Relaxed structures: amorphous SiO2/HfO2 with an oxide layer of 75% Bi and 25% Ge

Each slab has the added oxide between SiO2 below and HfO2 above. Learned potentials melted, quenched and relaxed it. DFT then relaxed only its middle, for up to 12 steps.

A slab (Bi6Ge2Hf24O109Si24), relaxed in r2SCAN:
165
Lattice="10.5 0 0 0 10.5 0 0 0 29" pbc="T T F"
O 1.002 2.716 5.036
O 2.104 0.169 5.099
O 2.278 7.878 5.058
O 9.487 4.816 5.153
O 1.642 5.239 5.165
O 3.65 2.209 5.301
O 10.461 9.365 5.36
Si 0.465 4.179 5.578
Si 1.547 9.244 5.64
Si 2.14 1.703 5.651
O 4.192 6.049 5.743
O 9.032 7.354 5.744
O 7.857 9.764 5.707
O 6.905 5.936 5.801
Si 2.596 6.413 5.763
O 5.622 3.816 5.9
Si 8.516 5.862 6.014
O 6.033 1.217 6.073
Si 4.952 2.414 6.249
Si 9.152 8.893 6.172
Si 5.515 5.344 6.416
Si 6.982 0.121 6.775
O 0.287 3.91 7.168
O 1.738 9.137 7.243
O 2.01 1.713 7.287
O 2.138 6.531 7.318
O 8.753 5.523 7.578
O 6.092 9.52 7.605
O 8.085 0.843 7.758
O 4.447 2.524 7.799
O 9.304 9.105 7.807
O 5.449 5.414 8.052
Si 2.284 7.912 8.14
O 3.814 0.083 8.167
Si 3.244 1.565 8.329
Si 9.769 4.477 8.268
O 3.886 8.082 8.389
Si 4.805 9.402 8.576
Si 8.982 10.386 8.744
O 9.039 3.27 9.054
O 10.193 0.867 9.239
O 0.079 5.385 9.364
Si 5.423 5.273 9.629
O 1.557 7.79 9.562
O 2.86 2.055 9.833
O 3.892 5.582 10.048
Si 9.754 2.216 10.06
O 6.308 6.565 10.077
O 8.814 7.398 10.096
O 5.224 9.586 10.122
O 8.242 9.954 10.121
O 5.935 3.973 10.408
Si 9.844 6.194 10.528
O 0.539 2.999 10.633
Si 7.627 6.666 10.944
Si 2.072 2.735 11.09
O 8.712 1.729 11.233
O 8.607 5.327 11.22
Si 1.594 7.749 11.176
Si 8.233 0.163 11.594
Si 3.527 5.52 11.614
O 0.302 6.868 11.63
O 1.587 9.297 11.598
O 2.698 4.11 11.725
Si 5.249 9.847 11.714
O 2.735 6.895 11.914
O 6.637 0.165 12.046
O 4 0.223 12.246
O 1.881 1.68 12.308
Bi 6.556 3.288 12.396
O 7.226 7.201 12.398
O 4.882 5.755 12.545
O 5.024 8.455 12.481
Ge 2.306 0.004 12.641
O 9.144 10.101 12.761
Si 5.72 7.123 13.044
O 4.814 2.842 13.378
O 7.336 4.564 13.985
O 1.644 10.209 14.2
Bi 10.23 9.169 14.401
O 5.893 7.157 14.617
Bi 3.263 2.452 14.722
O 2.224 4.304 14.722
Bi 9.689 4.908 14.818
Bi 6.412 5.454 15.674
O 9.506 10.196 15.938
Bi 6.278 1.366 16.003
O 0.662 6.172 16.046
O 9.266 3.348 16.061
Ge 2.24 5.377 16.109
O 8.497 6.128 16.118
O 4.818 10.471 16.138
O 4.707 3.056 16.151
O 3.682 6.331 16.247
O 2.412 4.378 17.589
O 8.158 1.26 17.738
O 0.316 8.415 17.835
O 0.282 1.349 17.927
O 3.056 1.395 17.924
Hf 9.573 6.78 17.897
O 5.551 8.357 17.941
O 8.296 8.427 17.858
O 3.022 8.52 17.905
O 5.612 1.563 18.014
Hf 9.512 2.914 17.992
Hf 9.482 10.105 18.035
O 10.256 4.833 18.146
O 5.235 4.943 18.087
Hf 4.205 10.146 18.133
Hf 4.192 6.854 18.161
Hf 4.109 3.124 18.271
O 7.921 6.376 19.134
O 7.881 3.308 19.202
Hf 1.351 4.819 19.441
O 2.646 6.496 19.4
Hf 1.585 8.424 19.42
Hf 6.923 8.364 19.385
Hf 1.623 1.36 19.462
Hf 6.944 1.357 19.493
Hf 6.638 4.897 19.538
O 8.025 10.139 19.649
O 2.685 3.196 19.736
O 2.739 10.153 19.719
O 0.156 6.708 19.845
O 0.204 10.102 19.849
O 5.488 10.182 19.813
O 0.149 3.05 19.898
O 5.413 3.118 19.947
O 5.464 6.704 19.942
O 1.335 1.392 21.566
O 6.582 1.388 21.554
O 1.338 4.89 21.573
O 6.585 4.895 21.557
O 1.335 8.385 21.566
O 6.583 8.387 21.561
O 4.055 1.381 21.755
O 9.311 1.391 21.756
O 4.061 4.884 21.763
O 9.312 4.888 21.76
O 4.059 8.382 21.761
O 9.31 8.389 21.754
Hf 5.171 3.133 22.038
Hf 5.178 6.634 22.049
Hf 5.173 10.134 22.044
Hf 10.426 10.138 22.046
Hf 10.428 3.139 22.055
Hf 10.429 6.638 22.051
Hf 7.838 1.388 23.14
Hf 7.838 4.888 23.143
Hf 7.841 8.388 23.143
Hf 2.591 1.38 23.151
Hf 2.594 4.881 23.156
Hf 2.591 8.38 23.152
O 1.299 3.133 23.53
O 6.546 3.14 23.506
O 1.299 6.64 23.528
O 6.548 6.639 23.522
O 1.299 10.137 23.517
O 6.547 10.144 23.512
O 3.743 3.128 23.573
O 8.986 3.137 23.576
O 3.743 6.63 23.579
O 8.988 6.64 23.57
O 3.742 10.13 23.576
O 8.988 10.138 23.569

A slab (Bi6Ge2Hf24O109Si24), relaxed in r2SCAN:
165
Lattice="10.5 0 0 0 10.5 0 0 0 30" pbc="T T F"
O 3.56 4.599 5.483
O 1.228 3.155 5.685
O 6.222 5.467 5.737
O 5.62 2.829 5.809
O 1.014 5.761 5.835
O 0.452 0.403 6.08
Si 5.069 4.354 6.129
Si 2.032 4.522 6.134
O 6.392 0.08 6.194
O 8.871 6.285 6.15
O 6.923 8.059 6.258
O 0.21 8.219 6.34
Si 7.275 6.494 6.492
Si 0.953 1.858 6.646
Si 10.4 6.647 6.637
Si 6.131 1.59 6.761
Si 10.399 9.663 7.013
Si 7.186 9.444 7.073
O 8.786 9.761 7.183
O 2.431 1.623 7.256
O 7.603 1.926 7.32
O 10.278 2.245 7.701
O 4.848 4.446 7.736
O 2.263 4.556 7.746
O 5.017 1.381 7.914
O 8.531 4.134 8.076
O 7.056 6.276 8.083
Si 8.781 2.547 8.208
O 0.083 6.417 8.247
Si 3.51 1.493 8.448
O 0.661 9.747 8.458
O 6.623 9.384 8.608
Si 3.548 4.322 8.705
Si 7.683 5.137 9.014
O 3.064 0.186 9.257
O 3.448 2.837 9.353
O 8.594 2.126 9.756
Si 10.128 6.549 9.773
O 3.544 5.342 9.915
O 8.7 5.886 10.023
Si 0.455 9.418 10.018
O 6.657 4.422 10.066
O 9.996 8.116 10.129
Si 6.495 9.859 10.163
O 5.594 0.643 10.418
O 10.343 0.331 10.461
O 0.702 5.727 10.648
Si 8.963 1.002 10.843
O 7.897 10.305 10.902
O 5.992 8.545 10.999
O 1.513 9.127 11.236
Bi 3.779 1.106 11.299
Si 3.687 5.733 11.471
O 3.675 7.333 11.487
O 0.94 3.175 11.664
Si 6.431 4.35 11.694
Si 0.955 4.784 11.925
O 5.091 5.205 12.038
Si 4.758 8.378 12.028
O 9.318 1.717 12.293
O 6.245 2.875 12.283
O 4.066 9.806 12.348
O 2.471 5.149 12.381
O 7.654 5.088 12.489
O 1.379 0.825 12.553
Si 1.188 9.701 12.732
Si 0.389 2.088 12.754
O 10.28 4.992 12.999
O 10.23 9.371 13.389
Si 8.782 4.865 13.621
O 5.163 8.027 13.556
Bi 7.2 1.749 13.945
O 2.155 9.306 13.963
O 4.181 1.181 14.162
O 0.461 2.533 14.286
Bi 7.316 8.014 14.381
O 8.503 3.489 14.456
O 8.783 6.115 14.627
Hf 4.142 9.615 14.652
O 6.308 9.828 15.14
Bi 0.303 9.37 15.494
O 8.755 1.067 15.631
O 3.453 8.246 15.844
O 6.263 2.006 15.962
Bi 4.116 2.137 15.977
O 6.399 7.017 15.976
O 8.909 8.366 15.983
Hf 10.025 2.551 16.061
O 0.956 7.258 16.255
Hf 9.507 6.406 16.497
O 4.007 0.146 16.596
O 0.853 1.199 16.651
O 0.257 4.538 16.767
Bi 7.172 0.192 16.95
O 8.256 4.969 17.09
Ge 2.583 7.311 17.056
O 4.065 6.311 17.279
Si 5.49 7.105 17.284
O 5.465 8.611 17.994
O 9.491 1.974 18.307
Ge 0.835 4.708 18.442
O 2.592 8.563 18.373
O 1.853 6.138 18.54
O 9.286 6.939 18.481
Hf 0.601 0.736 18.624
O 5.699 1.014 18.574
O 6.245 6.396 18.589
O 1.733 3.274 18.721
Hf 4.151 10.145 18.684
O 2.575 0.865 18.926
Hf 7.957 5.358 18.962
O 10.37 9.528 19.185
O 9.931 4.501 19.551
O 7.418 3.625 19.769
O 4.379 3.506 19.862
O 7.57 8.962 20.023
Hf 5.917 2.267 20.161
Hf 2.784 2.472 20.224
Hf 9.207 2.612 20.215
Hf 2.602 7.46 20.168
Hf 5.993 7.813 20.178
Hf 9.38 8.078 20.155
O 4.242 8.941 20.301
O 0.57 1.596 20.56
O 4.26 1.111 20.739
O 7.749 1.327 20.719
O 4.19 6.439 20.686
O 7.754 6.512 20.708
O 0.691 6.993 20.734
O 2.452 2.515 22.327
O 5.955 2.518 22.324
O 9.446 2.521 22.328
O 2.468 7.764 22.32
O 5.961 7.767 22.32
O 9.454 7.769 22.326
O 2.46 5.237 22.519
O 5.96 5.239 22.522
O 9.46 5.242 22.53
O 2.457 10.489 22.516
O 5.961 10.492 22.515
O 9.459 10.491 22.518
Hf 0.708 1.104 22.809
Hf 4.208 1.106 22.804
Hf 7.708 1.11 22.807
Hf 0.712 6.352 22.809
Hf 4.212 6.355 22.806
Hf 7.709 6.358 22.812
Hf 2.458 3.768 23.912
Hf 5.957 3.769 23.912
Hf 9.456 3.769 23.916
Hf 2.462 9.017 23.905
Hf 5.961 9.02 23.904
Hf 9.46 9.021 23.91
O 0.702 2.473 24.282
O 4.207 2.475 24.279
O 7.701 2.476 24.285
O 0.712 4.915 24.342
O 4.206 4.918 24.337
O 7.707 4.919 24.341
O 0.717 7.723 24.276
O 4.216 7.725 24.277
O 7.706 7.727 24.284
O 0.71 10.164 24.335
O 4.209 10.168 24.329
O 7.712 10.17 24.332

A slab (Bi6Ge2Hf24O109Si24), relaxed in r2SCAN:
165
Lattice="10.5 0 0 0 10.5 0 0 0 30" pbc="T T F"
O 8.038 7.598 5.484
O 9.515 9.741 5.506
O 1.297 8.131 5.569
O 1.598 0.231 5.734
O 1.614 5.299 5.686
O 8.597 4.931 5.869
O 2.584 2.646 5.983
O 6.602 9.758 5.963
Si 8.099 9.102 6.113
Si 0.568 9.525 6.067
O 4.185 0.449 6.444
Si 8.619 6.443 6.448
Si 1.216 6.733 6.41
O 0.085 3.268 6.481
Si 1.607 3.85 6.491
Si 2.69 1.112 6.566
O 10.165 6.702 6.849
Si 9.147 3.828 6.945
O 7.977 2.748 7.111
Si 5.559 10.349 7.102
O 2.138 6.81 7.745
O 8.351 9.051 7.725
O 0.426 9.484 7.693
O 6.371 1.012 7.849
O 7.773 6.522 7.82
O 2.039 4.202 8.009
O 2.243 1.185 8.136
O 9.152 0.88 8.311
Si 7.746 1.691 8.306
O 5.19 9.317 8.334
O 9.245 4.48 8.453
Si 9.56 9.828 8.481
Si 2.451 5.575 8.758
Si 8.066 5.465 9.001
O 4.051 5.562 9.003
O 6.657 4.666 9.08
Si 2.721 0.465 9.531
O 2.947 9.3 9.624
O 7.424 2.126 9.831
Si 4.588 9.54 9.774
O 4.323 0.674 9.927
Si 5.251 4.896 9.866
O 9.619 9.573 10.065
O 1.682 5.8 10.211
O 8.527 6.333 10.255
O 5.017 3.4 10.462
O 1.732 0.932 10.694
O 5.598 8.71 10.731
Si 6.373 2.626 10.995
O 5.452 5.992 11.021
Si 5.803 7.392 11.688
Si 9.405 9.679 11.671
O 7.217 3.721 11.836
Si 1.304 5.757 11.817
Si 8.862 6.79 11.759
O 5.993 1.355 11.947
O 10.141 5.763 12.1
O 9.629 8.154 12.133
O 7.937 10.153 12.131
Si 1.605 0.47 12.252
O 7.314 7.142 12.317
O 0.023 0.088 12.407
O 1.804 4.329 12.373
O 2.526 9.638 12.539
O 2.029 7.016 12.632
O 4.587 7.688 12.722
Bi 8.958 3.132 12.863
Si 6.898 0.546 13.033
Si 3.066 8.195 13.105
O 1.933 1.749 13.158
Si 1.916 3.325 13.686
O 7.747 1.619 13.904
O 5.909 10.161 14.028
O 8.407 4.541 14.246
O 3.296 3.63 14.456
O 0.563 3.531 14.554
O 3.433 8.494 14.687
O 6.263 7.533 15.116
Ge 5.143 8.837 15.056
Bi 6.124 5.414 15.177
Bi 9.441 3.991 16.114
O 8.213 10.151 16.084
Bi 6.402 0.916 16.394
Bi 8.922 7.394 16.475
Bi 3.217 3.768 16.638
O 7.647 5.588 16.572
O 5.216 9.623 16.637
O 4.734 5.32 16.827
Ge 9.627 0.179 16.922
O 10.364 5.79 16.887
O 10.318 1.772 16.96
O 4.707 2.309 17.014
O 0.054 9.207 17.075
O 6.497 0.6 18.594
O 9.069 7.45 18.601
O 9.135 0.307 18.696
O 9.18 3.864 18.733
O 3.889 7.432 18.711
O 1.17 3.881 18.796
O 6.384 7.421 18.776
O 3.991 0.394 18.894
O 3.857 3.934 18.86
O 6.372 3.898 18.891
O 1.128 0.386 19.008
Hf 5.112 5.689 19.017
O 1.093 7.359 18.959
Hf 5.019 9.104 19.022
Hf 10.419 2.161 19.133
Hf 10.411 5.609 19.068
Hf 5.038 2.209 19.159
Hf 10.482 9.095 19.215
Hf 7.737 0.397 20.302
Hf 7.771 3.909 20.297
Hf 2.568 7.378 20.348
Hf 7.712 7.405 20.295
Hf 2.583 0.388 20.384
Hf 2.493 3.925 20.391
O 8.909 5.703 20.45
O 8.903 2.097 20.501
O 8.908 9.124 20.55
O 3.639 2.183 20.634
O 3.701 5.678 20.55
O 3.688 9.102 20.577
O 6.393 5.692 20.749
O 6.351 9.238 20.661
O 6.387 2.083 20.779
O 1.127 2.218 20.807
O 1.135 5.588 20.786
O 1.197 9.122 20.845
O 2.283 0.403 22.46
O 7.533 0.402 22.465
O 2.28 3.903 22.463
O 7.533 3.902 22.466
O 2.283 7.403 22.459
O 7.535 7.401 22.465
O 5.005 0.403 22.657
O 10.254 0.402 22.653
O 5.003 3.9 22.657
O 10.253 3.903 22.657
O 5.007 7.401 22.656
O 10.254 7.403 22.656
Hf 0.869 2.154 22.944
Hf 6.12 2.153 22.949
Hf 0.868 5.654 22.943
Hf 6.12 5.651 22.947
Hf 0.87 9.153 22.942
Hf 6.121 9.152 22.947
Hf 3.533 0.401 24.047
Hf 8.786 0.401 24.048
Hf 3.532 3.9 24.047
Hf 3.533 7.401 24.044
Hf 8.784 7.402 24.049
Hf 8.783 3.902 24.051
O 2.238 2.154 24.419
O 7.489 2.154 24.424
O 2.237 5.657 24.418
O 7.487 5.654 24.423
O 2.238 9.155 24.416
O 7.489 9.155 24.422
O 4.68 2.151 24.474
O 9.931 2.151 24.471
O 4.678 5.65 24.469
O 9.93 5.653 24.472
O 4.68 9.151 24.469
O 9.931 9.152 24.469

A slab (Bi6Ge2Hf24O109Si24), relaxed in r2SCAN:
165
Lattice="10.5 0 0 0 10.5 0 0 0 30" pbc="T T F"
O 3.55 8.438 5.411
O 6.117 7.909 5.473
O 8.722 7.001 5.644
O 0.806 8.001 5.606
O 2.307 5.9 5.852
Si 2.321 7.546 6.033
O 5.354 0.035 6.07
O 6.654 5.325 6.113
Si 4.986 8.916 6.098
Si 7.18 6.887 6.203
O 6.625 2.439 6.475
Si 10.06 7.42 6.51
O 7.717 10.283 6.939
Si 6.469 0.862 6.995
O 0.992 3.598 7.046
Si 6.401 3.985 7.056
Si 1.484 5.181 7.101
O 0.138 6.085 7.27
O 4.889 4.062 7.625
O 2.421 7.739 7.648
O 9.618 8.591 7.561
O 7.299 7.582 7.689
O 4.834 8.659 7.704
Si 8.091 9.01 7.926
O 7.447 4.266 8.255
O 2.571 5.163 8.327
Si 1.266 2.675 8.381
O 0.709 1.144 8.493
Si 3.432 8.661 8.498
O 2.777 10.134 8.491
O 6.251 1.048 8.62
O 2.889 2.609 8.572
Si 3.678 4.028 8.692
O 7.703 9.505 9.428
Si 1.626 0.127 9.488
O 0.554 3.47 9.614
Si 7.44 4.817 9.751
Si 6.694 0.202 9.941
O 8.769 5.717 9.892
O 0.518 9.579 10.026
O 6.149 5.769 10.075
O 3.552 8.348 10.06
O 4.127 4.229 10.251
O 5.299 10.213 10.579
O 7.459 3.591 10.78
O 2.651 0.255 10.856
Si 3.878 9.631 11.035
O 7.436 1.048 11.063
Si 4.985 5.306 11.119
Si 0.311 3.401 11.22
O 10.068 7.48 11.237
Si 9.361 6.053 11.343
Si 0.092 8.97 11.454
O 9.601 2.419 11.601
O 10.473 4.931 11.743
O 4.034 6.474 11.722
Si 7.977 2.398 11.783
O 1.641 2.882 11.918
O 8.193 6.049 12.45
O 9.663 9.942 12.392
O 5.765 4.786 12.46
O 4.101 9.02 12.515
O 1.282 8.921 12.623
Si 4.417 7.488 12.985
O 7.542 2.572 13.302
Si 6.803 5.797 13.252
O 5.992 7.23 13.31
Bi 2.792 2.13 13.452
Si 0.265 9.812 13.643
Bi 1.611 6.28 13.81
O 0.969 0.735 14.075
O 2.463 4.196 14.202
O 3.492 7.061 14.23
O 7.148 5.287 14.727
O 10.319 8.895 14.855
Bi 8.298 3.231 15.364
O 2.416 2.058 15.606
O 9.392 1.007 15.788
O 1.173 5.818 15.765
Ge 0.675 1.403 15.874
O 0.223 3.184 15.913
Ge 1.743 4.128 15.907
O 5.422 8.366 16.121
Bi 5.936 6.311 16.471
Bi 9.353 9.522 16.751
O 4.501 0.16 16.918
O 0.981 0.221 17.14
Bi 4.538 2.215 17.119
O 7.089 3.637 17.056
Si 5.699 9.581 17.12
O 7.135 10.422 17.123
O 7.593 7.252 17.229
O 2.658 3.978 17.345
O 5.794 9.091 18.73
O 5.971 5.606 18.801
O 3.344 1.916 18.875
O 5.915 2.006 18.866
O 0.601 8.887 18.919
O 8.478 2.017 19.047
O 0.842 2.159 19.048
O 0.759 5.59 19.015
Hf 1.805 0.233 19.136
O 8.473 5.497 19.12
O 3.1 9.028 19.069
O 8.403 9.101 19.131
Hf 7.251 3.804 19.16
O 3.252 5.701 19.178
Hf 7.246 0.363 19.319
Hf 1.945 3.903 19.333
Hf 7.311 7.239 19.258
Hf 1.904 7.297 19.478
Hf 9.892 2.094 20.539
Hf 4.678 5.599 20.519
Hf 4.523 9.08 20.508
Hf 4.588 2.017 20.556
O 5.755 3.807 20.601
Hf 9.872 5.524 20.574
O 5.753 7.374 20.638
Hf 9.844 9.026 20.579
O 0.485 0.259 20.653
O 5.763 0.274 20.718
O 0.507 3.843 20.846
O 3.2 0.349 20.939
O 3.236 3.72 20.934
O 0.524 7.298 20.922
O 8.487 0.324 21.003
O 8.478 3.758 20.964
O 8.501 7.298 20.977
O 3.236 7.375 21.05
O 4.376 2.063 22.668
O 9.625 2.061 22.666
O 4.377 5.552 22.666
O 9.626 5.557 22.666
O 4.38 9.053 22.662
O 9.632 9.055 22.666
O 1.846 2.056 22.857
O 7.097 2.058 22.86
O 1.847 5.555 22.857
O 7.098 5.555 22.863
O 1.852 9.056 22.864
O 7.102 9.054 22.855
Hf 2.963 0.307 23.147
Hf 8.215 0.307 23.142
Hf 2.967 3.807 23.149
Hf 8.216 3.807 23.148
Hf 2.966 7.304 23.144
Hf 8.218 7.305 23.148
Hf 5.631 9.053 24.246
Hf 0.377 2.056 24.251
Hf 5.628 2.056 24.253
Hf 0.38 5.555 24.252
Hf 5.629 5.554 24.254
Hf 0.379 9.055 24.253
O 4.332 0.308 24.618
O 9.58 0.309 24.619
O 4.333 3.813 24.627
O 9.584 3.813 24.624
O 4.336 7.306 24.616
O 9.586 7.308 24.623
O 1.522 0.307 24.676
O 6.773 0.303 24.667
O 1.527 3.803 24.674
O 6.777 3.802 24.678
O 1.528 7.303 24.674
O 6.778 7.307 24.675

A slab (Bi6Ge2Hf24O109Si24), relaxed in r2SCAN:
165
Lattice="10.5 0 0 0 10.5 0 0 0 30" pbc="T T F"
O 10.174 3.996 5.465
O 0.719 6.55 5.533
O 10.313 9.225 5.626
O 7.575 3.194 5.767
O 2.319 4.42 5.844
O 6.128 1.006 5.943
O 9.475 1.37 5.856
O 4.923 3.544 6.118
Si 0.816 5 6.097
Si 9.132 2.937 6.174
Si 0.765 8.012 6.237
O 2.261 8.677 6.297
Si 6.217 2.586 6.444
O 4.152 6.164 6.386
Si 10.264 0.127 6.51
O 5.412 8.695 6.52
Si 3.755 4.588 6.616
O 3.888 0.28 6.696
O 1.303 0.606 6.726
Si 5.433 10.312 6.837
Si 2.505 10.096 7.099
Si 4.936 7.294 7.262
O 0.504 5.069 7.695
O 6.242 6.45 7.709
O 9.269 3.171 7.778
O 0.287 7.834 7.781
O 9.679 10.195 7.973
O 6.409 2.52 8.069
O 8.171 8.088 8.131
O 3.454 4.271 8.18
O 6.099 10.469 8.32
Si 9.619 8.668 8.531
Si 9.75 4.507 8.563
O 4.032 7.667 8.566
O 8.523 5.543 8.689
Si 7.463 6.754 8.702
O 2.544 9.824 8.691
Si 6.594 1.3 9.131
O 1.7 3.219 9.537
Si 2.931 4.24 9.681
O 7.982 0.87 9.838
O 10.447 1.353 9.981
O 9.952 4.053 10.099
O 2.639 5.829 10.076
Si 3.72 7.101 10.085
O 9.54 9.1 10.076
O 7.138 7.162 10.248
Si 2.653 9.888 10.322
Si 9.344 0.228 10.406
O 5.697 1.671 10.383
Si 0.457 2.799 10.464
O 3.317 0.793 10.788
O 3.88 3.496 10.754
O 3.349 8.493 10.796
O 4.874 6.452 10.994
O 1.251 9.719 11.072
Si 4.351 1.99 11.181
Si 6.297 6.915 11.641
O 9.522 0.058 12.036
O 0.791 2.918 12.008
O 6.999 5.638 12.332
Bi 0.158 6.074 12.338
Si 0.362 9.608 12.425
O 6.096 8.183 12.645
O 4.722 2.084 12.745
O 10.475 8.131 12.903
O 7.257 2.85 13.155
O 6.497 0.188 13.448
O 1.097 0.024 13.544
O 9.347 4.734 13.519
Si 6.083 1.766 13.643
Ge 7.565 4.555 13.602
O 4.027 9.779 13.626
Bi 10.448 1.953 13.71
Si 5.566 9.328 13.763
O 1.299 5.702 13.96
O 1.569 2.966 14.626
Bi 3.249 4.264 14.921
O 5.709 2.083 15.141
O 6.922 5.098 15.088
O 5.823 8.753 15.298
Bi 2.703 10.494 15.274
Hf 0.23 4.757 15.46
O 9.637 3.074 15.808
O 9.458 6.018 16.102
O 3.268 8.674 16.105
O 0.274 10.482 16.181
Bi 9.116 8.884 16.462
O 3.942 3.316 16.6
O 1.897 4.854 16.558
Si 4.802 8.984 16.638
O 4.826 0.121 16.866
O 8.224 0.231 17.035
Hf 7.73 5.411 16.952
Hf 10.065 1.634 17.112
Hf 5.446 2.061 17.141
O 6.925 3.475 17.364
O 7.564 7.351 17.363
O 1.337 2.179 17.626
O 5.1 8.205 18.007
Hf 2.532 3.589 18.305
O 9.05 4.904 18.549
O 9.213 8.922 18.63
O 4.022 2.229 18.707
O 9.046 1.967 18.799
O 3.555 5.526 18.779
O 6.633 5.504 18.987
Hf 7.996 0.197 19.127
O 6.453 1.574 19.147
O 2.758 8.611 19.078
Hf 7.656 3.46 19.332
Ge 2.533 6.895 19.306
Hf 7.403 7.465 19.388
O 0.817 6.783 19.508
O 1.154 4.122 19.605
O 6.605 9.354 19.619
Hf 4.604 8.792 20.027
Hf 10.181 5.15 20.232
Hf 5.019 5.33 20.419
Bi 0.066 8.869 20.445
Hf 4.853 2.005 20.503
O 6.12 3.627 20.625
O 5.837 7.201 20.63
O 8.994 7.108 20.68
O 4.137 0.1 20.763
O 3.671 3.654 20.816
O 3.478 6.977 20.834
O 9.026 10.428 20.788
O 8.899 3.748 20.867
O 1.977 1.85 22.457
O 7.228 1.853 22.462
O 1.969 5.336 22.46
O 7.218 5.337 22.462
O 1.976 8.84 22.459
O 7.228 8.84 22.46
O 9.752 8.837 22.648
O 4.502 1.846 22.654
O 9.751 1.842 22.652
O 4.495 5.345 22.661
O 9.745 5.339 22.656
O 4.498 8.841 22.655
Hf 3.387 0.095 22.943
Hf 8.638 0.089 22.942
Hf 3.381 3.593 22.947
Hf 8.628 3.589 22.947
Hf 3.381 7.092 22.947
Hf 8.633 7.088 22.944
Hf 0.719 1.841 24.04
Hf 5.97 1.845 24.044
Hf 0.714 5.337 24.044
Hf 5.965 5.342 24.047
Hf 0.718 8.837 24.039
Hf 5.968 8.842 24.041
O 2.009 0.093 24.408
O 7.261 0.094 24.408
O 2.005 3.591 24.418
O 7.255 3.593 24.423
O 2.006 7.09 24.415
O 7.258 7.09 24.413
O 4.821 0.093 24.47
O 10.071 0.087 24.467
O 4.814 3.593 24.476
O 10.064 3.589 24.473
O 4.817 7.097 24.477
O 10.067 7.09 24.472
